Relaxed structures from a DFT study of GaEt3 adsorbed on bare RuAl(110)

They can include metastable forms and reference structures, such as a clean host or a free molecule. Learned potentials proposed many of the starting structures, and made any amorphous part.

A slab (Al32C6GaH15Ru32), relaxed in r2SCAN+rVV10 with the first 32 atoms held:
86
Lattice="11.9071 0 0 -5.9535 8.4196 0 0 0 27" pbc="T T F"
Al 1.488 0 5
Al 4.465 0 5
Al 7.442 0 5
Al 10.419 0 5
Ru 0 2.105 5
Ru 2.977 2.105 5
Ru 5.954 2.105 5
Ru 8.93 2.105 5
Al -1.488 4.21 5
Al 1.488 4.21 5
Al 4.465 4.21 5
Al 7.442 4.21 5
Ru -2.977 6.315 5
Ru 0 6.315 5
Ru 2.977 6.315 5
Ru 5.954 6.315 5
Ru 0 0 7.105
Ru 2.977 0 7.105
Ru 5.954 0 7.105
Ru 8.93 0 7.105
Al -1.488 2.105 7.105
Al 1.488 2.105 7.105
Al 4.465 2.105 7.105
Al 7.442 2.105 7.105
Ru -2.977 4.21 7.105
Ru 0 4.21 7.105
Ru 2.977 4.21 7.105
Ru 5.954 4.21 7.105
Al -4.465 6.315 7.105
Al -1.488 6.315 7.105
Al 1.488 6.315 7.105
Al 4.465 6.315 7.105
Al 4.463 0.001 9.228
Al 7.425 0 9.208
Al 10.44 0.002 9.203
Ru -0.01 2.098 9.188
Ru 2.986 2.092 9.176
Ru 5.957 2.104 9.187
Ru 8.929 2.095 9.189
Al -1.487 4.212 9.2
Al 1.486 4.212 9.184
Al 4.465 4.213 9.184
Al 7.446 4.21 9.174
Ru -2.981 6.332 9.191
Ru 0.003 6.316 9.193
Ru 2.974 6.326 9.186
Ru 5.956 6.318 9.191
Al 1.475 0.005 9.262
Al 1.508 2.105 11.168
Al 4.46 2.132 11.242
Al -1.493 6.269 11.249
Al -4.467 6.359 11.248
Al -1.496 2.136 11.277
Al 7.442 2.058 11.287
Ru 0.03 4.221 11.31
Ru 2.979 4.234 11.266
Ru 5.986 4.198 11.274
Ru 8.884 4.203 11.272
Al 1.484 6.344 11.295
Al 4.475 6.285 11.251
Ru -0.032 8.415 11.339
Ru 2.997 8.411 11.255
Ru 11.848 0.024 11.449
Ru -2.925 8.416 11.495
H 5.151 7.816 13.252
Ga 1.534 0.753 13.419
H 0.446 3.764 13.389
H -0.218 8.262 13.364
H -2.36 6.914 13.717
C -2.395 8.006 13.677
H 6.972 6.096 14.025
C 5.948 8.029 14.029
C 4.913 0.169 14.058
H 4.913 1.258 14.083
H 2.672 2.937 14.214
C 0.559 3.358 14.425
C 1.754 2.418 14.512
H -3.044 8.202 14.566
H 11.349 0.256 14.718
H -0.386 2.867 14.669
C 6.331 6.702 14.676
H 5.454 6.09 14.91
H -0.688 8.225 15.032
H 0.664 4.238 15.065
H 1.886 2.097 15.552
H 6.882 6.865 15.606

A slab (Al32C6GaH15Ru32), relaxed in r2SCAN+rVV10 with the first 32 atoms held:
86
Lattice="11.9071 0 0 -5.9535 8.4196 0 0 0 27" pbc="T T F"
Al 1.488 0 5
Al 4.465 0 5
Al 7.442 0 5
Al 10.419 0 5
Ru 0 2.105 5
Ru 2.977 2.105 5
Ru 5.954 2.105 5
Ru 8.93 2.105 5
Al -1.488 4.21 5
Al 1.488 4.21 5
Al 4.465 4.21 5
Al 7.442 4.21 5
Ru -2.977 6.315 5
Ru 0 6.315 5
Ru 2.977 6.315 5
Ru 5.954 6.315 5
Ru 0 0 7.105
Ru 2.977 0 7.105
Ru 5.954 0 7.105
Ru 8.93 0 7.105
Al -1.488 2.105 7.105
Al 1.488 2.105 7.105
Al 4.465 2.105 7.105
Al 7.442 2.105 7.105
Ru -2.977 4.21 7.105
Ru 0 4.21 7.105
Ru 2.977 4.21 7.105
Ru 5.954 4.21 7.105
Al -4.465 6.315 7.105
Al -1.488 6.315 7.105
Al 1.488 6.315 7.105
Al 4.465 6.315 7.105
Al 1.512 0.001 9.131
Al 10.406 0.015 9.213
Ru 0.004 2.114 9.193
Ru 2.972 2.114 9.179
Ru 5.953 2.093 9.183
Ru 8.937 2.103 9.187
Al -1.488 4.221 9.197
Al 1.492 4.22 9.207
Al 4.476 4.2 9.219
Al 7.42 4.213 9.216
Ru -2.992 6.307 9.184
Ru 0.004 6.331 9.197
Ru 2.991 6.329 9.204
Ru 5.944 6.309 9.213
Al -1.498 8.411 9.204
Al 1.501 8.418 9.231
Al 4.459 2.024 11.214
Al 7.418 2.132 11.204
Al 10.409 2.11 11.243
Ru 0.089 0.033 11.256
Al 1.511 2.178 11.301
Ru -0.023 4.23 11.288
Ru 3.035 4.178 11.349
Ru 8.926 4.202 11.28
Al 1.541 6.249 11.257
Al -1.533 6.321 11.266
Al 7.423 6.275 11.3
Al 4.465 6.413 11.256
Ru -3.065 8.417 11.265
Ru 0.004 8.379 11.332
Ru 5.904 4.22 11.499
Ru 8.831 0.032 11.569
C 4.448 4.825 13.042
H 5.9 0.585 13.124
H 6.391 3.6 13.132
Ga 10.682 0.181 13.24
H 3.378 4.401 13.204
H 4.411 5.841 13.463
C 2.065 8.416 13.643
H 0.19 7.283 13.725
C 5.459 4.001 13.781
C 0.559 8.306 13.8
H 8.341 0.916 14.143
H 5.055 3.072 14.183
H 2.5 7.588 14.217
H 5.989 4.565 14.549
H 6.156 0.27 14.767
H -0.276 2.617 14.762
H 9.907 2.505 15.077
C 10.945 0.582 15.151
H 0.019 0.193 15.434
C -1.027 2.096 15.363
H 10.194 0.066 15.753
H -0.855 2.364 16.409

A slab (Al32C6GaH15Ru32), relaxed in r2SCAN+rVV10 with the first 32 atoms held:
86
Lattice="11.9071 0 0 -5.9535 8.4196 0 0 0 27" pbc="T T F"
Al 1.488 0 5
Al 4.465 0 5
Al 7.442 0 5
Al 10.419 0 5
Ru 0 2.105 5
Ru 2.977 2.105 5
Ru 5.954 2.105 5
Ru 8.93 2.105 5
Al -1.488 4.21 5
Al 1.488 4.21 5
Al 4.465 4.21 5
Al 7.442 4.21 5
Ru -2.977 6.315 5
Ru 0 6.315 5
Ru 2.977 6.315 5
Ru 5.954 6.315 5
Ru 0 0 7.105
Ru 2.977 0 7.105
Ru 5.954 0 7.105
Ru 8.93 0 7.105
Al -1.488 2.105 7.105
Al 1.488 2.105 7.105
Al 4.465 2.105 7.105
Al 7.442 2.105 7.105
Ru -2.977 4.21 7.105
Ru 0 4.21 7.105
Ru 2.977 4.21 7.105
Ru 5.954 4.21 7.105
Al -4.465 6.315 7.105
Al -1.488 6.315 7.105
Al 1.488 6.315 7.105
Al 4.465 6.315 7.105
Al 1.485 4.21 9.124
Al 7.425 4.21 9.147
Al 4.452 0.016 9.224
Al 7.46 0.013 9.236
Ru -0.001 2.085 9.183
Ru 2.967 2.103 9.194
Ru 5.96 2.095 9.194
Ru 8.937 2.098 9.205
Al -1.472 4.207 9.216
Al 4.472 4.21 9.184
Ru -2.964 6.318 9.206
Ru -0.002 6.333 9.183
Ru 2.966 6.317 9.195
Ru 5.962 6.325 9.193
Al -4.444 8.404 9.238
Al 4.452 8.403 9.226
Al -1.47 2.164 11.221
Ru 2.859 4.216 11.249
Al -1.469 6.247 11.23
Al 4.446 6.222 11.249
Ru 5.901 0.062 11.341
Al 1.467 2.011 11.267
Al 7.442 2.063 11.309
Al 4.436 2.2 11.252
Ru 0.149 4.207 11.318
Ru 6.01 4.206 11.277
Ru 8.847 4.209 11.304
Al -4.459 6.353 11.309
Al 1.458 6.413 11.268
Ru 5.905 8.358 11.347
Ru 8.991 0.031 11.511
Ru -2.911 8.391 11.513
C 10.458 0.59 13.052
C -1.453 7.819 13.053
H 11.514 0.133 13.205
H 2.526 0.527 13.178
Ga -1.441 4.193 13.163
H 2.526 7.891 13.177
H -0.399 8.278 13.205
H 10.535 1.609 13.458
H -1.374 6.799 13.455
C 3.466 0.17 13.817
C 3.472 8.235 13.814
H 3.829 1.113 14.225
H 3.833 7.287 14.211
H 8.936 0.409 14.588
H -2.983 7.989 14.581
C -1.402 4.09 15.14
H 0.214 2.635 15.3
H 0.756 4.3 15.347
H -2.207 3.416 15.45
H -1.661 5.081 15.524
C -0.046 3.631 15.67
H -0.031 3.591 16.763

A slab (Al32C6GaH15Ru32), relaxed in r2SCAN+rVV10 with the first 32 atoms held:
86
Lattice="11.9071 0 0 -5.9535 8.4196 0 0 0 27" pbc="T T F"
Al 1.488 0 5
Al 4.465 0 5
Al 7.442 0 5
Al 10.419 0 5
Ru 0 2.105 5
Ru 2.977 2.105 5
Ru 5.954 2.105 5
Ru 8.93 2.105 5
Al -1.488 4.21 5
Al 1.488 4.21 5
Al 4.465 4.21 5
Al 7.442 4.21 5
Ru -2.977 6.315 5
Ru 0 6.315 5
Ru 2.977 6.315 5
Ru 5.954 6.315 5
Ru 0 0 7.105
Ru 2.977 0 7.105
Ru 5.954 0 7.105
Ru 8.93 0 7.105
Al -1.488 2.105 7.105
Al 1.488 2.105 7.105
Al 4.465 2.105 7.105
Al 7.442 2.105 7.105
Ru -2.977 4.21 7.105
Ru 0 4.21 7.105
Ru 2.977 4.21 7.105
Ru 5.954 4.21 7.105
Al -4.465 6.315 7.105
Al -1.488 6.315 7.105
Al 1.488 6.315 7.105
Al 4.465 6.315 7.105
Al 1.468 0.009 9.216
Ru -0.005 2.104 9.204
Ru 2.974 2.096 9.201
Ru 5.947 2.113 9.195
Ru 8.937 2.106 9.178
Al -1.494 4.218 9.196
Al 1.477 4.21 9.151
Al 4.465 4.201 9.217
Al 7.449 4.206 9.215
Ru -2.971 6.315 9.177
Ru 0 6.314 9.19
Ru 2.981 6.326 9.195
Ru 5.952 6.301 9.192
Al -1.484 8.414 9.201
Al 1.485 8.417 9.201
Al 4.48 8.418 9.218
Al 7.476 2.014 11.218
Al -1.495 2.217 11.244
Al 4.502 6.239 11.23
Al -4.484 6.376 11.207
Ru 2.981 -0.001 11.277
Al 1.473 2.092 11.295
Al 4.478 2.113 11.282
Ru 2.918 4.21 11.294
Ru 0.052 4.255 11.263
Al -1.507 6.296 11.292
Al 1.512 6.362 11.304
Ru -0.017 8.404 11.292
Ru 3.031 8.39 11.338
Ru 8.876 4.233 11.367
Ru 11.851 0.043 11.499
Ru 6.092 4.168 11.508
C 10.387 0.661 13.037
H 6.364 7.837 13.143
H 9.32 0.226 13.189
Ga 4.372 4.229 13.244
H 8.597 4.194 13.164
C 7.42 4.084 13.267
H 10.336 1.677 13.451
H 7.464 1.941 13.79
H 7.239 5.009 13.825
C 5.444 8.262 13.785
H 5.032 7.342 14.203
C 7.31 2.919 14.26
H 0.023 0.414 14.544
H 6.318 2.888 14.717
H 1.906 4.788 14.991
H 2.861 6.254 15.041
H 8.046 3.014 15.069
C 4.045 4.422 15.18
C 2.785 5.244 15.454
H 3.954 3.417 15.605
H 4.929 4.878 15.639
H 2.589 5.34 16.526

The free adsorbate (C6GaH15), relaxed in r2SCAN+rVV10:
22
C6GaH15
Ga 0.436 -0.035 0.039
C -2.55 0.33 -0.179
C -1.197 1.038 -0.233
H -3.381 1.024 -0.337
H -2.629 -0.449 -0.94
H -2.714 -0.152 0.786
H -1.16 1.853 0.5
H -1.069 1.54 -1.201
C -0.738 -2.801 -0.224
C 0.51 -2.003 0.153
H -1.044 -2.608 -1.255
H -0.577 -3.879 -0.133
H -1.587 -2.545 0.412
H 0.809 -2.232 1.184
H 1.365 -2.318 -0.456
C 2.015 2.465 0.31
C 2.142 0.946 0.193
H 1.478 2.89 -0.541
H 1.462 2.754 1.207
H 2.989 2.961 0.359
H 2.699 0.537 1.043
H 2.741 0.681 -0.686

A slab (Al32C6GaH15Ru32), relaxed in rev-vdW-DF2 with the first 32 atoms held:
86
Lattice="11.9714 0 0 -5.9857 8.465 0 0 0 27.1458" pbc="T T F"
Al 1.496 0 5.027
Al 4.489 0 5.027
Al 7.482 0 5.027
Al 10.475 0 5.027
Ru 0 2.116 5.027
Ru 2.993 2.116 5.027
Ru 5.986 2.116 5.027
Ru 8.978 2.116 5.027
Al -1.496 4.233 5.027
Al 1.496 4.233 5.027
Al 4.489 4.233 5.027
Al 7.482 4.233 5.027
Ru -2.993 6.349 5.027
Ru 0 6.349 5.027
Ru 2.993 6.349 5.027
Ru 5.986 6.349 5.027
Ru 0 0 7.143
Ru 2.993 0 7.143
Ru 5.986 0 7.143
Ru 8.978 0 7.143
Al -1.496 2.116 7.143
Al 1.496 2.116 7.143
Al 4.489 2.116 7.143
Al 7.482 2.116 7.143
Ru -2.993 4.233 7.143
Ru 0 4.233 7.143
Ru 2.993 4.233 7.143
Ru 5.986 4.233 7.143
Al -4.489 6.349 7.143
Al -1.496 6.349 7.143
Al 1.496 6.349 7.143
Al 4.489 6.349 7.143
Al 4.5 -0.001 9.228
Al 7.474 0.004 9.214
Ru -0.008 2.132 9.228
Ru 3.006 2.121 9.235
Ru 5.984 2.133 9.238
Ru 8.975 2.118 9.235
Al 4.458 4.235 9.249
Al 7.501 4.234 9.247
Ru -2.994 6.347 9.234
Ru 0.006 6.33 9.236
Ru 2.987 6.348 9.242
Ru 5.988 6.337 9.242
Al -4.501 8.461 9.229
Al 4.501 8.462 9.242
Al -1.49 4.229 9.271
Al 1.508 4.226 9.316
Al 1.48 2.105 11.24
Ru 6.025 0.013 11.319
Ru 8.929 0.012 11.305
Al 10.484 2.082 11.314
Ru 5.963 4.245 11.294
Al 1.491 6.303 11.329
Al -1.484 6.389 11.317
Al 4.474 6.386 11.334
Ru -2.989 8.454 11.299
Al 4.498 2.091 11.37
Al 7.478 2.165 11.369
Ru -2.968 4.233 11.376
Al 7.495 6.324 11.376
Ru 6.006 8.433 11.368
Ru 3.043 4.205 11.504
Ru -0.071 4.239 11.553
H 3.79 4.814 13.342
H 0.435 0.389 13.377
H -2.86 4.503 13.382
Ga 1.407 3.487 13.499
C -0.672 4.819 13.682
H -0.725 5.922 13.693
C -2.02 4.239 14.099
C 2.978 4.622 14.116
H 2.013 6.596 14.083
H -2.005 3.147 14.202
H 11.049 1.182 14.261
C 0.116 0.842 14.367
H 0.006 4.658 14.56
C 1.073 1.952 14.768
H 3.504 3.954 14.819
C 2.612 5.959 14.759
H 2.083 1.545 14.946
H 3.506 6.546 15.03
H -2.385 4.669 15.053
H -5.863 8.456 15.07
H 0.744 2.408 15.719
H 2.017 5.811 15.674

A slab (Al32C6GaH15Ru32), relaxed in vdW-DF2 with the first 32 atoms held:
86
Lattice="12.2309 0 0 -6.1155 8.6486 0 0 0 27.7344" pbc="T T F"
Al 1.528 0 5.136
Al 4.586 0 5.136
Al 7.644 0 5.136
Al 10.702 0 5.136
Ru 0 2.162 5.136
Ru 3.058 2.162 5.136
Ru 6.116 2.162 5.136
Ru 9.173 2.162 5.136
Al -1.529 4.324 5.136
Al 1.529 4.324 5.136
Al 4.586 4.324 5.136
Al 7.644 4.324 5.136
Ru -3.058 6.487 5.136
Ru 0 6.487 5.136
Ru 3.058 6.487 5.136
Ru 6.116 6.487 5.136
Ru 0 0 7.298
Ru 3.058 0 7.298
Ru 6.116 0 7.298
Ru 9.173 0 7.298
Al -1.528 2.162 7.298
Al 1.529 2.162 7.298
Al 4.586 2.162 7.298
Al 7.644 2.162 7.298
Ru -3.058 4.324 7.298
Ru 0 4.324 7.298
Ru 3.058 4.324 7.298
Ru 6.116 4.324 7.298
Al -4.586 6.487 7.298
Al -1.528 6.487 7.298
Al 1.529 6.487 7.298
Al 4.586 6.487 7.298
Al 7.658 0.003 9.433
Ru 0.003 2.165 9.443
Ru 3.057 2.166 9.444
Ru 6.118 2.156 9.43
Ru 9.178 2.174 9.44
Al 1.511 4.322 9.402
Al 4.605 4.321 9.434
Al 7.631 4.323 9.45
Ru -3.057 6.472 9.438
Ru 0.002 6.48 9.448
Ru 3.057 6.479 9.443
Ru 6.119 6.489 9.429
Al -4.574 8.643 9.429
Al -1.54 8.645 9.43
Al 4.573 8.647 9.43
Al -1.501 4.324 9.481
Ru 6.112 0.017 11.555
Ru 9.174 0.004 11.599
Al -1.516 2.154 11.579
Al 1.514 2.159 11.582
Al 4.573 2.183 11.594
Al 7.641 2.175 11.608
Ru 3.007 4.33 11.61
Ru 6.094 4.32 11.609
Ru 9.164 4.333 11.571
Al -1.53 6.502 11.584
Al 1.519 6.494 11.582
Al 4.584 6.464 11.58
Al 7.636 6.473 11.615
Ru -3.064 8.645 11.587
Ru 6.111 8.635 11.552
Ru -0.005 4.322 11.855
C -0.451 4.369 14.021
H 3.061 7.765 13.988
H -2.652 4.412 14.085
Ga 3.249 4.396 14.142
H 3.082 0.993 14.154
H -0.237 5.403 14.31
H 0.345 3.736 14.428
H -1.946 2.849 14.526
C -1.803 3.931 14.6
H 1.511 1.519 14.772
C 2.571 1.428 15.028
C 2.884 7.392 15.014
H 1.802 7.268 15.126
H 4.727 6.247 15.19
C 3.646 6.089 15.287
C 3.178 2.773 15.439
H 4.228 2.653 15.736
H -1.892 4.204 15.66
H 3.197 8.2 15.685
H 2.648 0.684 15.83
H 2.647 3.183 16.305
H 3.457 5.751 16.311

A slab (Al32C6GaH15Ru32), relaxed in rev-vdW-DF2 with the first 32 atoms held:
86
Lattice="11.9714 0 0 -5.9857 8.465 0 0 0 27.1458" pbc="T T F"
Al 1.496 0 5.027
Al 4.489 0 5.027
Al 7.482 0 5.027
Al 10.475 0 5.027
Ru 0 2.116 5.027
Ru 2.993 2.116 5.027
Ru 5.986 2.116 5.027
Ru 8.978 2.116 5.027
Al -1.496 4.233 5.027
Al 1.496 4.233 5.027
Al 4.489 4.233 5.027
Al 7.482 4.233 5.027
Ru -2.993 6.349 5.027
Ru 0 6.349 5.027
Ru 2.993 6.349 5.027
Ru 5.986 6.349 5.027
Ru 0 0 7.143
Ru 2.993 0 7.143
Ru 5.986 0 7.143
Ru 8.978 0 7.143
Al -1.496 2.116 7.143
Al 1.496 2.116 7.143
Al 4.489 2.116 7.143
Al 7.482 2.116 7.143
Ru -2.993 4.233 7.143
Ru 0 4.233 7.143
Ru 2.993 4.233 7.143
Ru 5.986 4.233 7.143
Al -4.489 6.349 7.143
Al -1.496 6.349 7.143
Al 1.496 6.349 7.143
Al 4.489 6.349 7.143
Ru -0.001 2.096 9.225
Ru 2.984 2.115 9.242
Ru 5.995 2.104 9.242
Ru 8.982 2.105 9.25
Al 1.49 4.232 9.176
Al 4.498 4.232 9.231
Al 7.471 4.232 9.193
Ru 2.984 6.349 9.243
Ru -0.003 6.368 9.226
Ru 5.997 6.36 9.242
Al 4.474 0.018 9.272
Al 7.501 0.009 9.286
Al -1.485 4.23 9.263
Ru -2.984 6.356 9.251
Al 4.474 8.446 9.272
Al -4.468 8.453 9.287
Al 1.472 2.034 11.34
Al -1.482 2.177 11.274
Al 4.468 2.216 11.327
Ru 2.882 4.238 11.293
Ru 6.052 4.227 11.317
Al 4.478 6.25 11.324
Al -1.482 6.28 11.284
Al 1.465 6.436 11.341
Ru 5.934 0.059 11.391
Al 7.49 2.071 11.397
Ru 0.132 4.23 11.366
Ru 8.895 4.231 11.358
Al -4.477 6.388 11.397
Ru 5.939 8.404 11.394
Ru 9.045 0.021 11.558
Ru -2.924 8.443 11.562
C 10.512 0.581 13.11
C -1.465 7.877 13.115
H 2.532 0.533 13.239
Ga -1.469 4.211 13.249
H 2.536 7.928 13.239
H 11.574 0.118 13.267
H -0.406 8.34 13.269
H 10.589 1.608 13.515
H -1.388 6.848 13.519
C 3.482 0.184 13.88
C 3.49 8.272 13.878
H 3.846 1.137 14.289
H 3.854 7.317 14.281
H 8.988 0.408 14.659
H -2.996 8.046 14.657
C -1.351 4.065 15.242
H 0.148 2.47 15.323
H 0.835 4.098 15.341
H -2.2 3.446 15.575
H -1.517 5.077 15.649
C -0.01 3.492 15.704
H 0.056 3.446 16.804

A slab (Al32C6GaH15Ru32), relaxed in vdW-DF2 with the first 32 atoms held:
86
Lattice="12.2309 0 0 -6.1155 8.6486 0 0 0 27.7344" pbc="T T F"
Al 1.528 0 5.136
Al 4.586 0 5.136
Al 7.644 0 5.136
Al 10.702 0 5.136
Ru 0 2.162 5.136
Ru 3.058 2.162 5.136
Ru 6.116 2.162 5.136
Ru 9.173 2.162 5.136
Al -1.529 4.324 5.136
Al 1.529 4.324 5.136
Al 4.586 4.324 5.136
Al 7.644 4.324 5.136
Ru -3.058 6.487 5.136
Ru 0 6.487 5.136
Ru 3.058 6.487 5.136
Ru 6.116 6.487 5.136
Ru 0 0 7.298
Ru 3.058 0 7.298
Ru 6.116 0 7.298
Ru 9.173 0 7.298
Al -1.528 2.162 7.298
Al 1.529 2.162 7.298
Al 4.586 2.162 7.298
Al 7.644 2.162 7.298
Ru -3.058 4.324 7.298
Ru 0 4.324 7.298
Ru 3.058 4.324 7.298
Ru 6.116 4.324 7.298
Al -4.586 6.487 7.298
Al -1.528 6.487 7.298
Al 1.529 6.487 7.298
Al 4.586 6.487 7.298
Al 4.57 0.007 9.438
Ru 6.116 2.147 9.439
Ru 9.177 2.149 9.449
Ru -0.003 2.158 9.442
Ru 3.06 2.157 9.447
Al 1.528 4.325 9.39
Al 4.6 4.322 9.425
Al 7.626 4.322 9.392
Ru -3.058 6.498 9.449
Ru 0 6.498 9.442
Ru 3.063 6.49 9.446
Ru 6.117 6.495 9.443
Al 4.58 8.641 9.421
Al 1.54 0.003 9.453
Al -1.523 4.328 9.472
Al 1.554 8.645 9.467
Ru 6.081 0.017 11.55
Ru 3.003 4.32 11.541
Al 1.52 2.116 11.595
Al 7.647 2.127 11.607
Al -1.527 2.175 11.56
Al 4.579 2.207 11.613
Ru 0.074 4.33 11.641
Ru 6.163 4.317 11.573
Ru 9.093 4.328 11.609
Al 4.583 6.426 11.614
Al -4.598 6.524 11.616
Al -1.53 6.482 11.556
Al 1.532 6.529 11.59
Ru 6.065 8.633 11.551
Ru 3.063 0.007 11.781
Ru 3.082 8.636 11.799
Ga -1.583 4.333 13.597
C 9.006 0.076 14.013
C -3.055 8.529 14.008
H 6.826 0.047 14.306
H 4.002 0.342 14.316
H 9.171 1.126 14.271
H -2.989 7.465 14.252
H 3.76 8.162 14.364
H 0.92 0.095 14.462
H 1.836 1.597 14.607
H 1.491 7.134 14.58
C 1.615 8.214 14.702
C 1.885 0.517 14.767
C -1.509 4.251 15.633
H 1.988 0.353 15.85
H -0.856 2.163 15.804
H 0.471 3.326 15.809
H 1.642 8.421 15.781
H -2.536 4.087 15.969
H -1.2 5.247 15.964
C -0.554 3.156 16.148
H -0.542 3.134 17.242
